Relaxed surfaces of Hf3Os2BiAu (I4/mmm)

Miller indices refer to the conventional cell with roughly a = 4.5 Å, c = 27.6 Å. A slab's termination, or an adsorbate's site, needn't be the most stable one. Unless it was free, the lattice is the bulk crystal's, which may come from another functional.

A (001) slab (2 Au, 2 Bi, 6 Hf and 4 Os atoms), relaxed in r2SCAN:
14
Lattice="4.4933 0 0 0 4.4933 0 0 0 26.5088" pbc="T T F"
Bi 0 0 7.459
Au 2.247 2.247 8.113
Hf 2.247 0 9.93
Hf 0 2.247 9.93
Os 0 0 11.575
Os 2.247 2.247 11.58
Hf 2.247 0 13.254
Hf 0 2.247 13.254
Os 0 0 14.933
Os 2.247 2.247 14.929
Hf 2.247 0 16.578
Hf 0 2.247 16.578
Au 2.247 2.247 18.396
Bi 0 0 19.05

A (001) slab with H added as an adsorbate (4 Au, 4 Bi, 1 H, 12 Hf and 8 Os atoms), relaxed in r2SCAN with the first 16 atoms held:
29
Lattice="4.4933 4.4933 0 -4.4933 4.4933 0 0 0 26.5088" pbc="T T F"
Bi 0 0 6.209
Bi 0 4.493 6.209
Au -2.247 2.247 6.863
Au 2.247 2.247 6.863
Hf 0 2.247 8.68
Hf -2.247 4.493 8.68
Hf 2.247 4.493 8.68
Hf 0 6.74 8.68
Os 0 0 10.325
Os -2.247 2.247 10.33
Os 2.247 2.247 10.33
Os 0 4.493 10.325
Hf 0 2.247 12.004
Hf -2.247 4.493 12.004
Hf 2.247 4.493 12.004
Hf 0 6.74 12.004
Os -2.247 2.247 13.685
Os -4.491 4.491 13.689
Os -0.003 4.496 13.681
Os -2.245 6.738 13.674
Hf 0.013 2.255 15.313
Hf -2.259 4.488 15.349
Hf 2.239 4.48 15.313
Hf 0.005 6.753 15.349
H -3.336 3.336 16.747
Au -2.103 2.103 17.239
Au 2.242 2.251 17.173
Bi 0.013 4.48 17.798
Bi -0.19 0.19 17.931

A (001) slab with H added as an adsorbate (4 Au, 4 Bi, 1 H, 12 Hf and 8 Os atoms), relaxed in r2SCAN with the first 16 atoms held:
29
Lattice="4.4933 4.4933 0 -4.4933 4.4933 0 0 0 26.5088" pbc="T T F"
Bi 0 0 6.209
Bi 0 4.493 6.209
Au -2.247 2.247 6.863
Au 2.247 2.247 6.863
Hf 0 2.247 8.68
Hf -2.247 4.493 8.68
Hf 2.247 4.493 8.68
Hf 0 6.74 8.68
Os 0 0 10.325
Os -2.247 2.247 10.33
Os 2.247 2.247 10.33
Os 0 4.493 10.325
Hf 0 2.247 12.004
Hf -2.247 4.493 12.004
Hf 2.247 4.493 12.004
Hf 0 6.74 12.004
Os 0 0 13.69
Os 0 4.493 13.69
Os -2.245 6.74 13.679
Os 2.245 6.74 13.679
Hf -2.247 4.493 15.314
Hf 2.247 4.493 15.314
Hf 0 6.74 15.339
Hf 0 2.247 15.353
Au -2.232 6.74 17.146
Au 2.232 6.74 17.146
H 0 2.247 17.459
Bi 0 4.572 17.833
Bi 0 8.908 17.833
